Relaxed structures from a DFT study of a Si dangling bond (backed by two Si and one O) near the interface of SiO2 on Si(001)

They can include metastable forms and reference structures, such as a clean host or a free molecule. Learned potentials proposed many of the starting structures, and made any amorphous part.

A reaction's end (H7O86Si166, net moment 1 μB), relaxed in r2SCAN:
259
Lattice="12.1738 0 0 0 12.1738 0 -0.3008 0.1299 29.8115" pbc="T T T"
O 0.973 8.324 -0.001
O 5.978 6.069 0.099
Si 9.366 11.247 0.107
O 3.811 1.386 0.208
Si 2.467 8.946 0.405
Si 2.262 0.921 0.539
O 10.424 10.085 0.472
Si 4.489 5.551 0.635
Si 11.734 7.674 0.63
Si 7.121 10.564 0.623
Si 5.291 1.918 0.693
Si 11.911 3.908 0.724
Si 7.465 6.616 0.672
Si 9.564 3.281 0.888
O 9.887 0.301 1.008
Si 2.327 10.98 1.678
Si 3.524 7.338 1.823
Si 6.118 0.077 1.918
Si 1.12 2.436 1.944
Si 7.207 8.589 1.929
Si 10.913 9.43 1.919
Si 8.418 4.963 2.031
Si 12.108 5.865 1.979
Si 4.827 3.734 2.066
Si 9.668 1.392 2.213
Si 4.178 11.559 3.141
Si 5.33 8.009 3.238
Si 0.519 10.417 3.159
Si 2.924 3.141 3.31
Si 1.769 6.639 3.256
Si 9.044 9.094 3.325
Si 7.809 0.688 3.427
Si 11.587 1.784 3.443
Si 6.648 4.283 3.406
Si 10.252 5.555 3.381
Si 1.129 8.55 4.537
Si 3.55 1.22 4.555
Si 5.997 6.179 4.637
Si 4.755 9.805 4.625
Si 10.88 3.679 4.688
Si 2.37 4.917 4.718
Si 8.446 10.962 4.663
Si -0.043 12.111 4.715
Si 7.209 2.48 4.783
Si 9.656 7.344 4.754
Si 1.785 0.609 6.01
Si 5.335 1.834 6.014
Si 0.525 4.307 6.04
Si 4.206 5.53 6.034
Si 11.526 7.973 6.014
Si 2.932 9.158 5.968
Si 6.597 10.37 6.006
Si 10.266 11.561 6.037
Si 9.069 3.073 6.072
Si 7.805 6.738 6.054
Si 9.672 1.23 7.392
Si 1.146 2.455 7.358
Si 4.78 3.676 7.373
Si 8.434 4.904 7.405
Si -0.069 6.137 7.383
Si 3.57 7.356 7.372
Si 7.208 8.562 7.403
Si 10.885 9.763 7.408
Si 2.361 10.968 7.377
Si 5.987 12.196 7.374
Si 7.824 0.64 8.727
Si 11.499 1.858 8.735
Si 2.958 3.079 8.729
Si 6.604 4.272 8.747
Si 10.275 5.524 8.74
Si 1.756 6.73 8.741
Si 4.174 11.575 8.745
Si 5.389 7.942 8.761
Si 9.047 9.157 8.759
Si 0.533 10.399 8.753
Si -0.074 0.057 10.114
Si 3.559 1.251 10.087
Si 7.234 2.46 10.106
Si 10.902 3.692 10.096
Si 2.375 4.898 10.101
Si 5.99 6.092 10.119
Si 9.649 7.319 10.114
Si 1.128 8.553 10.087
Si 4.787 9.767 10.115
Si 8.435 11.002 10.098
Si 5.39 1.851 11.438
Si 2.95 9.14 11.442
Si 1.746 0.664 11.481
Si 9.067 3.102 11.454
Si 0.571 4.278 11.463
Si 4.175 5.492 11.508
Si 7.823 6.699 11.473
Si 11.483 7.935 11.451
Si 6.61 10.401 11.461
Si 10.257 11.634 11.453
Si 5.981 0.056 12.822
Si 9.674 1.302 12.827
Si -0.023 6.107 12.797
Si 3.538 7.34 12.844
Si 7.192 8.547 12.779
Si 10.83 9.773 12.765
Si 2.331 10.964 12.77
Si 1.187 2.49 12.892
Si 4.818 3.637 12.853
Si 8.473 4.892 12.873
Si 7.816 0.72 14.147
Si 8.992 9.189 14.116
Si 0.496 10.331 14.09
Si 4.134 11.555 14.139
Si 11.494 1.906 14.215
Si 6.615 4.303 14.205
Si 10.368 5.517 14.168
Si 1.745 6.692 14.242
Si 5.375 7.975 14.152
Si 3.053 3.016 14.29
Si 9.739 7.4 15.418
Si 8.356 11.039 15.439
Si -0.11 12.159 15.426
Si 5.988 6.169 15.493
Si 1.063 8.542 15.544
Si 4.772 9.768 15.543
Si 3.58 1.108 15.635
Si 10.919 3.726 15.627
Si 2.502 4.892 15.609
Si 7.388 2.066 16.078
Si 7.952 6.647 16.645
Si 10.27 11.428 16.727
Si 1.766 0.099 16.814
Si 2.833 9.346 16.817
Si 6.413 10.911 16.787
H 8.316 1.15 16.89
Si 8.909 3.651 16.933
Si 0.676 4.318 16.937
Si 11.274 8.451 16.872
Si 5.486 0.992 17.045
Si 4.312 5.566 17.019
O 8.319 5.15 17.191
O 10.75 9.943 17.219
O 2.324 10.815 17.317
O 0.391 5.764 17.626
H 4.801 4.339 17.718
H 10.068 0.087 17.939
O 7.862 7.707 17.88
O 1.258 0.744 18.222
O 1.029 3.33 18.189
O 3.076 8.42 18.164
O 6.85 10.188 18.21
O 11.397 7.871 18.394
O 9.306 3.192 18.456
Si 4.147 7.293 18.661
Si 7.022 8.7 18.826
Si 11.751 6.382 18.876
O 5.547 8.058 18.969
Si 1.573 2.08 19.058
O 10.392 5.556 19.103
Si 4.581 1.317 19.234
O 3.182 2.181 19.255
Si 9.704 4.209 19.657
O 4.288 12.001 19.845
O 3.716 6.715 20.139
O 5.601 2.118 20.21
O 0.506 6.392 20.18
O 7.831 8.821 20.216
O 0.783 1.978 20.467
O 10.792 3.459 20.55
O 8.406 4.647 20.479
H 2.099 10.986 20.642
O 6.062 5.712 20.811
O 10.58 0.895 21.137
O 7.988 1.47 21.075
O 8.72 11.148 21.138
Si 3.433 11.373 21.093
Si 11.54 2.208 21.21
H 2.412 8.054 21.17
Si 4.696 6.352 21.399
Si 6.54 2.022 21.522
Si 8.121 9.702 21.543
Si 7.257 4.921 21.553
Si 9.104 0.45 21.65
Si 0.569 6.949 21.692
O 4.19 10.08 21.703
O 1.756 8.029 21.873
O 6.714 3.509 22.136
O 11.333 7.646 22.052
O 3.33 0.336 22.244
O 5.067 7.693 22.211
O 3.988 5.239 22.331
O 6.719 9.824 22.328
O 9.198 9.025 22.518
O 5.857 1.06 22.646
O 0.77 5.658 22.647
Si 5.235 9.252 22.603
O 11.781 2.635 22.753
O 7.759 5.835 22.795
Si 4.335 1.128 23.226
O 3.899 2.678 23.173
O 9.961 4.56 23.21
Si 10.399 8.23 23.221
O 9.021 0.548 23.266
Si 3.87 4.224 23.587
Si 10.995 3.506 23.871
Si 8.954 5.645 23.87
O 9.748 7.029 24.102
Si 1.072 5.297 24.185
O 11.291 9.145 24.223
O 4.983 9.424 24.202
O 2.448 4.484 24.299
O 11.291 0.231 24.462
Si 9.843 0.932 24.595
O 4.253 0.453 24.703
O 5.04 4.504 24.679
O 10.093 2.518 24.773
O -0.101 4.326 24.755
O 1.146 6.664 25.027
O 1.698 11.991 24.968
O 4.801 7.044 25.135
O 8.397 5.108 25.279
Si 5.435 8.495 25.456
O 7.062 8.478 25.602
Si 0.218 12.155 25.606
Si 11.179 9.373 25.833
Si 3.086 12.273 25.77
O 9.052 0.431 25.888
Si 4.943 5.61 25.859
O 9.586 9.42 26.091
O -0.245 10.747 26.3
Si 1.12 7.373 26.477
O 2.262 8.519 26.502
O 0.309 1.316 26.563
O 11.864 8.13 26.634
Si 8.071 9.253 26.615
O 2.906 1.391 26.74
Si 7.747 5.064 26.749
O 3.313 11 26.735
O 3.672 5.242 26.767
O 6.277 5.735 26.751
O 7.449 10.738 26.814
O 4.822 8.965 26.884
O 7.454 3.54 27.179
Si 8.27 12.083 27.179
Si 3.327 9.473 27.257
Si 1.55 1.925 27.458
O 1.742 3.546 27.616
O 1.382 6.205 27.589
O 7.262 1.022 27.755
Si 2.472 5.002 27.811
O 8.727 5.86 27.77
O 8.171 8.461 28.019
Si 7.28 2.504 28.399
O 9.322 11.722 28.353
Si 8.739 7.145 28.793
O 3.025 9.376 28.846
O 1.262 1.207 28.884
H -0.166 4.28 29.127
O 5.887 2.606 29.235
H 6.033 10.477 29.191
O 8.557 2.785 29.344
O 3.157 5.152 29.275
O 10.271 7.416 29.319

A reaction's end (H7O86Si166, net moment 1 μB), relaxed in r2SCAN:
259
Lattice="12.1738 0 0 0 12.1738 0 -0.3008 0.1299 29.8115" pbc="T T T"
O 0.975 8.326 0
O 5.981 6.07 0.1
Si 9.366 11.246 0.116
O 3.82 1.387 0.211
Si 2.47 8.948 0.406
Si 2.27 0.923 0.542
O 10.425 10.085 0.48
Si 4.493 5.553 0.637
Si 11.736 7.676 0.63
Si 7.122 10.564 0.63
Si 5.299 1.922 0.696
Si 11.917 3.906 0.729
Si 7.469 6.617 0.67
Si 9.569 3.283 0.891
O 9.887 0.302 1.015
Si 2.331 10.98 1.681
Si 3.526 7.339 1.825
Si 6.122 0.079 1.923
Si 1.124 2.433 1.949
Si 7.211 8.587 1.932
Si 10.916 9.428 1.924
Si 8.422 4.965 2.032
Si 12.11 5.866 1.98
Si 4.829 3.736 2.068
Si 9.669 1.394 2.218
Si 4.181 11.559 3.145
Si 5.333 8.008 3.241
Si 0.522 10.416 3.163
Si 2.927 3.14 3.314
Si 1.772 6.639 3.258
Si 9.047 9.091 3.33
Si 7.812 0.688 3.433
Si 11.589 1.782 3.449
Si 6.651 4.284 3.408
Si 10.256 5.553 3.384
Si 1.131 8.548 4.542
Si 3.551 1.218 4.561
Si 5.999 6.177 4.641
Si 4.758 9.803 4.628
Si 10.882 3.678 4.692
Si 2.37 4.916 4.722
Si 8.448 10.96 4.668
Si -0.043 12.108 4.722
Si 7.21 2.481 4.787
Si 9.659 7.341 4.758
Si 1.785 0.607 6.017
Si 5.337 1.833 6.019
Si 0.526 4.304 6.046
Si 4.207 5.527 6.038
Si 11.528 7.97 6.018
Si 2.935 9.155 5.971
Si 6.601 10.367 6.011
Si 10.266 11.555 6.046
Si 9.07 3.071 6.077
Si 7.807 6.734 6.057
Si 9.672 1.227 7.397
Si 1.146 2.453 7.367
Si 4.779 3.674 7.38
Si 8.433 4.901 7.412
Si -0.069 6.134 7.39
Si 3.571 7.352 7.377
Si 7.211 8.557 7.407
Si 10.883 9.754 7.418
Si 2.361 10.964 7.38
Si 5.99 12.193 7.378
Si 7.825 0.636 8.734
Si 11.497 1.855 8.743
Si 2.959 3.076 8.738
Si 10.273 5.521 8.748
Si 1.756 6.725 8.746
Si 4.176 11.571 8.746
Si 6.603 4.268 8.755
Si 5.394 7.936 8.764
Si 9.046 9.142 8.772
Si 0.534 10.392 8.757
Si -0.073 0.051 10.117
Si 3.563 1.244 10.091
Si 7.234 2.456 10.114
Si 10.898 3.691 10.105
Si 2.374 4.897 10.11
Si 5.988 6.089 10.129
Si 9.639 7.302 10.136
Si 1.125 8.546 10.093
Si 4.791 9.762 10.113
Si 8.437 10.995 10.101
Si 5.392 1.843 11.447
Si 2.954 9.132 11.438
Si 1.748 0.659 11.481
Si 9.063 3.1 11.466
Si 0.567 4.276 11.47
Si 4.171 5.491 11.518
Si 7.816 6.672 11.506
Si 11.48 7.925 11.46
Si 6.612 10.392 11.463
Si 10.26 11.624 11.457
Si 9.681 1.295 12.822
Si -0.035 6.099 12.812
Si 7.187 8.541 12.786
Si 10.833 9.767 12.772
Si 2.34 10.956 12.761
Si 5.997 12.221 12.829
Si 1.186 2.483 12.89
Si 4.807 3.635 12.852
Si 8.445 4.86 12.921
Si 3.533 7.343 12.852
Si 8.988 9.191 14.119
Si 0.511 10.318 14.084
Si 4.14 11.551 14.131
Si 7.829 0.749 14.161
Si 11.496 1.903 14.211
Si 10.355 5.505 14.191
Si 5.373 7.973 14.166
Si 3.047 3.012 14.287
Si 6.578 4.222 14.285
Si 1.738 6.692 14.251
Si 9.717 7.396 15.438
Si 8.355 11.061 15.431
Si -0.08 12.155 15.407
Si 5.975 6.161 15.497
Si 4.768 9.776 15.548
Si 3.588 1.102 15.626
Si 10.925 3.706 15.645
Si 2.502 4.889 15.608
Si 1.053 8.541 15.559
Si 7.15 2.388 15.755
Si 7.941 6.59 16.66
Si 10.287 11.443 16.679
Si 1.78 0.106 16.813
Si 2.828 9.352 16.824
Si 6.427 10.923 16.774
Si 8.891 3.553 16.894
Si 0.683 4.321 16.939
Si 11.252 8.455 16.884
Si 5.528 1.046 16.998
Si 4.303 5.571 17.025
O 8.293 5.064 17.14
O 10.733 9.961 17.227
O 2.324 10.822 17.329
O 0.386 5.779 17.605
H 4.793 4.348 17.73
O 7.843 7.62 17.924
O 1.275 0.771 18.211
O 1.055 3.358 18.207
O 3.064 8.424 18.169
O 6.875 10.154 18.171
O 9.234 3.109 18.438
O 11.344 7.851 18.401
H 8.044 0.13 18.735
H 8.204 0.851 18.651
Si 4.138 7.3 18.663
Si 11.705 6.35 18.85
Si 7.022 8.676 18.822
O 10.361 5.481 19.009
O 5.531 8.075 18.977
Si 1.594 2.097 19.06
Si 4.619 1.346 19.21
O 3.206 2.191 19.26
Si 9.666 4.154 19.611
O 4.34 12.021 19.813
O 3.703 6.72 20.141
O 5.649 2.127 20.193
O 0.423 6.334 20.177
O 7.829 8.83 20.211
O 0.791 1.98 20.462
O 10.765 3.42 20.502
O 8.39 4.63 20.452
H 2.138 11.014 20.584
O 6.063 5.74 20.794
O 8.027 1.533 21.148
H 2.407 7.971 21.101
O 8.682 11.175 21.123
Si 3.466 11.394 21.055
O 10.592 0.875 21.156
Si 11.54 2.201 21.194
Si 4.694 6.362 21.396
Si 6.551 2.051 21.534
Si 7.255 4.94 21.534
Si 8.117 9.715 21.536
Si 9.11 0.453 21.672
Si 0.541 6.941 21.667
O 4.209 10.101 21.684
O 1.722 8.034 21.775
O 6.687 3.546 22.138
O 11.321 7.651 22.055
O 3.348 0.353 22.209
O 5.051 7.703 22.211
O 3.997 5.242 22.325
O 6.722 9.817 22.334
O 9.212 9.063 22.508
O 5.862 1.083 22.646
O 0.777 5.671 22.642
Si 5.231 9.262 22.598
O 11.78 2.662 22.727
O 7.771 5.858 22.766
Si 4.335 1.138 23.215
O 3.89 2.685 23.174
O 9.967 4.587 23.198
Si 10.395 8.249 23.22
O 9.031 0.496 23.289
Si 3.872 4.232 23.585
Si 10.993 3.521 23.852
Si 8.951 5.665 23.858
O 9.731 7.055 24.101
Si 1.071 5.307 24.181
O 11.295 9.156 24.224
O 4.975 9.434 24.198
O 2.451 4.5 24.296
O 11.31 0.25 24.463
Si 9.854 0.933 24.599
O 4.252 0.452 24.687
O 10.082 2.526 24.738
O -0.101 4.331 24.743
O 5.041 4.51 24.679
O 1.14 6.671 25.028
O 1.705 11.993 24.969
O 4.807 7.052 25.127
O 8.386 5.119 25.261
Si 5.435 8.506 25.45
O 7.062 8.494 25.597
Si 0.228 12.163 25.61
Si 11.182 9.383 25.834
Si 3.095 12.277 25.766
O 9.081 0.449 25.91
Si 4.945 5.62 25.856
O 9.588 9.43 26.09
O -0.243 10.757 26.302
Si 1.12 7.38 26.477
O 2.263 8.526 26.501
O 0.32 1.324 26.566
O 11.865 8.14 26.636
Si 8.073 9.265 26.612
O 2.917 1.397 26.735
Si 7.749 5.075 26.739
O 6.279 5.743 26.749
O 3.321 11.006 26.735
O 3.674 5.258 26.765
O 7.456 10.753 26.807
O 4.823 8.969 26.881
O 7.462 3.551 27.179
Si 8.28 12.093 27.185
Si 3.329 9.478 27.256
Si 1.563 1.931 27.458
O 1.752 3.552 27.614
O 1.383 6.212 27.59
O 7.269 1.033 27.755
Si 2.476 5.011 27.811
O 8.733 5.875 27.754
O 8.171 8.471 28.016
Si 7.287 2.515 28.398
O 9.323 11.722 28.363
Si 8.741 7.152 28.786
O 3.026 9.379 28.845
O 1.275 1.213 28.885
H -0.157 4.274 29.132
O 5.895 2.613 29.238
H 6.037 10.478 29.196
O 8.565 2.792 29.343
O 3.161 5.158 29.274
O 10.272 7.422 29.318

A reaction's end (H7O86Si166, net moment 1 μB), relaxed in r2SCAN:
259
Lattice="12.1738 0 0 0 12.1738 0 -0.3008 0.1299 29.8115" pbc="T T T"
O 5.981 6.064 0.099
Si 9.366 11.248 0.106
O 3.818 1.388 0.205
Si 2.466 8.947 0.396
Si 2.268 0.923 0.532
O 10.426 10.087 0.468
Si 4.493 5.547 0.638
Si 11.731 7.672 0.623
Si 7.122 10.562 0.625
Si 5.295 1.923 0.694
Si 11.917 3.905 0.725
Si 7.469 6.612 0.664
Si 9.568 3.282 0.883
O 9.888 0.303 1.006
Si 2.331 10.98 1.673
Si 3.526 7.338 1.817
Si 6.123 0.079 1.917
Si 1.125 2.432 1.944
Si 7.214 8.584 1.926
Si 10.915 9.428 1.913
Si 8.425 4.962 2.029
Si 12.11 5.865 1.975
Si 4.831 3.733 2.072
Si 9.671 1.394 2.211
Si 4.183 11.558 3.139
Si 5.334 8.006 3.234
Si 0.523 10.414 3.155
Si 2.927 3.136 3.314
Si 1.774 6.637 3.253
Si 9.05 9.09 3.324
Si 7.815 0.686 3.428
Si 11.591 1.781 3.443
Si 6.656 4.28 3.407
Si 10.258 5.551 3.382
Si 1.135 8.547 4.536
Si 3.556 1.215 4.559
Si 6.002 6.176 4.635
Si 4.763 9.802 4.622
Si 10.888 3.676 4.691
Si 2.374 4.915 4.718
Si 8.454 10.959 4.663
Si -0.038 12.107 4.715
Si 7.217 2.477 4.787
Si 9.663 7.341 4.753
Si 1.79 0.604 6.014
Si 5.343 1.829 6.018
Si 0.532 4.303 6.046
Si 4.213 5.524 6.033
Si 11.533 7.968 6.013
Si 2.94 9.154 5.966
Si 6.607 10.366 6.005
Si 10.274 11.554 6.042
Si 9.078 3.067 6.078
Si 7.809 6.735 6.051
Si 9.684 1.223 7.4
Si 1.153 2.449 7.365
Si 4.785 3.671 7.379
Si 8.435 4.901 7.404
Si -0.06 6.135 7.388
Si 3.58 7.351 7.368
Si 7.217 8.558 7.404
Si 10.893 9.754 7.413
Si 2.369 10.961 7.379
Si 6 12.19 7.377
Si 7.836 0.633 8.735
Si 11.511 1.849 8.748
Si 2.964 3.072 8.739
Si 10.275 5.521 8.736
Si 1.771 6.727 8.742
Si 4.187 11.566 8.746
Si 6.61 4.265 8.753
Si 5.399 7.936 8.759
Si 9.056 9.144 8.765
Si 0.543 10.387 8.758
Si 3.576 1.238 10.09
Si 7.243 2.454 10.115
Si 10.896 3.692 10.093
Si 2.377 4.897 10.106
Si 5.997 6.09 10.121
Si 9.656 7.306 10.125
Si 1.151 8.547 10.096
Si 4.798 9.758 10.117
Si 8.45 10.991 10.102
Si -0.057 12.216 10.126
Si 5.402 1.842 11.449
Si 11.505 7.916 11.448
Si 1.772 0.645 11.488
Si 9.073 3.096 11.468
Si 0.556 4.289 11.455
Si 4.18 5.49 11.508
Si 7.831 6.677 11.488
Si 2.97 9.143 11.463
Si 6.624 10.384 11.461
Si 10.271 11.618 11.465
Si 9.678 1.288 12.834
Si 1.174 2.49 12.843
Si 4.817 3.641 12.846
Si -0.03 6.102 12.826
Si 7.208 8.534 12.782
Si 10.878 9.751 12.759
Si 2.381 10.966 12.817
Si 6.005 12.21 12.825
Si 8.464 4.875 12.904
Si 3.545 7.331 12.856
Si 9.041 9.152 14.09
Si 0.531 10.316 14.11
Si 7.818 0.712 14.169
Si 11.519 1.884 14.194
Si 3.011 3.04 14.232
Si 10.357 5.507 14.21
Si 5.394 7.95 14.16
Si 4.201 11.566 14.201
Si 6.607 4.237 14.26
Si 1.748 6.696 14.264
Si 8.449 11.017 15.385
Si -0.07 12.152 15.429
Si 6 6.153 15.512
Si 9.722 7.397 15.485
Si 3.548 1.185 15.603
Si 10.958 3.68 15.621
Si 2.511 4.888 15.611
Si 1.08 8.542 15.59
Si 4.823 9.733 15.573
Si 7.164 2.404 15.712
Si 7.971 6.499 16.708
Si 10.313 11.425 16.719
Si 1.8 0.131 16.818
Si 2.867 9.365 16.845
Si 6.647 10.607 16.781
Si 8.943 3.454 16.864
Si 0.686 4.32 16.934
Si 11.276 8.455 16.916
Si 5.262 1.827 17.006
O 8.339 4.955 17.047
Si 4.304 5.604 17.028
O 10.781 9.96 17.286
O 2.382 10.853 17.307
H 6.152 11.951 17.258
O 0.407 5.781 17.603
H 4.782 4.397 17.772
H 10.018 0.146 17.87
O 7.216 9.822 18.099
O 1.319 0.776 18.232
O 0.994 3.349 18.213
O 7.881 7.25 18.15
O 3.104 8.477 18.218
O 9.242 3.043 18.425
O 11.337 7.823 18.424
Si 4.155 7.317 18.679
Si 11.698 6.314 18.848
Si 7.134 8.442 18.922
O 10.37 5.415 18.954
O 5.567 8.052 19.025
Si 1.546 2.114 19.092
Si 4.576 1.519 19.252
O 3.13 2.281 19.391
Si 9.64 4.12 19.583
O 4.392 12.141 19.764
O 3.698 6.704 20.137
O 0.38 6.28 20.199
O 5.607 2.261 20.258
O 7.88 8.67 20.331
O 8.355 4.64 20.387
O 0.715 1.963 20.466
O 10.693 3.404 20.544
H 2.218 11.039 20.48
O 6.041 5.709 20.831
Si 3.526 11.446 20.984
O 10.546 0.843 21.143
O 7.965 1.447 21.074
H 2.393 7.898 21.065
O 8.68 11.109 21.106
Si 11.475 2.177 21.208
Si 4.675 6.356 21.409
Si 7.276 4.942 21.531
Si 9.066 0.405 21.643
Si 6.556 2.066 21.554
Si 8.14 9.66 21.588
O 4.278 10.157 21.619
Si 0.521 6.913 21.676
O 1.721 7.989 21.75
O 11.321 7.657 22.071
O 3.356 0.375 22.163
O 6.794 3.537 22.188
O 5.024 7.72 22.19
O 3.962 5.257 22.349
O 6.74 9.792 22.366
O 9.236 9.088 22.605
Si 5.228 9.276 22.577
O 5.854 1.104 22.662
O 11.734 2.618 22.742
O 0.744 5.655 22.67
O 7.811 5.892 22.733
Si 4.317 1.149 23.202
O 3.868 2.695 23.177
O 9.957 4.573 23.204
O 8.985 0.49 23.261
Si 10.423 8.241 23.266
Si 3.841 4.238 23.603
Si 10.961 3.492 23.864
Si 8.956 5.665 23.857
O 9.762 7.035 24.134
Si 1.034 5.286 24.208
O 4.942 9.442 24.173
O 2.425 4.498 24.323
O 11.338 9.132 24.267
O 11.258 0.229 24.473
Si 9.8 0.914 24.583
O 4.211 0.443 24.662
O 10.03 2.506 24.74
O 5.017 4.512 24.69
O -0.126 4.288 24.759
O 1.66 12.001 24.954
O 1.077 6.646 25.063
O 4.803 7.056 25.113
O 8.352 5.12 25.245
Si 5.416 8.519 25.427
O 7.045 8.508 25.576
Si 0.19 12.168 25.613
Si 3.056 12.274 25.744
O 9.016 0.431 25.886
Si 4.931 5.632 25.859
Si 11.177 9.386 25.868
O 9.575 9.438 26.083
O -0.261 10.768 26.331
Si 1.091 7.372 26.505
O 2.245 8.508 26.494
O 0.293 1.335 26.563
Si 8.058 9.261 26.603
O 2.892 1.395 26.714
Si 7.733 5.07 26.73
O 11.848 8.149 26.691
O 3.278 11.001 26.711
O 3.656 5.288 26.77
O 6.266 5.746 26.752
O 7.43 10.739 26.829
O 4.802 8.981 26.857
O 7.446 3.546 27.169
Si 3.305 9.476 27.239
Si 8.251 12.086 27.186
Si 1.546 1.934 27.448
O 1.747 3.554 27.608
O 1.367 6.211 27.622
O 8.729 5.86 27.743
O 7.25 1.029 27.766
Si 2.468 5.012 27.819
O 8.162 8.45 27.996
Si 7.278 2.517 28.396
O 9.315 11.727 28.351
Si 8.737 7.139 28.774
O 3.014 9.38 28.831
O 1.27 1.214 28.876
H -0.156 4.274 29.128
O 5.889 2.624 29.24
H 6.033 10.475 29.195
O 8.56 2.798 29.335
O 3.162 5.141 29.28
O 10.265 7.414 29.312
O 0.67 8.454 29.807
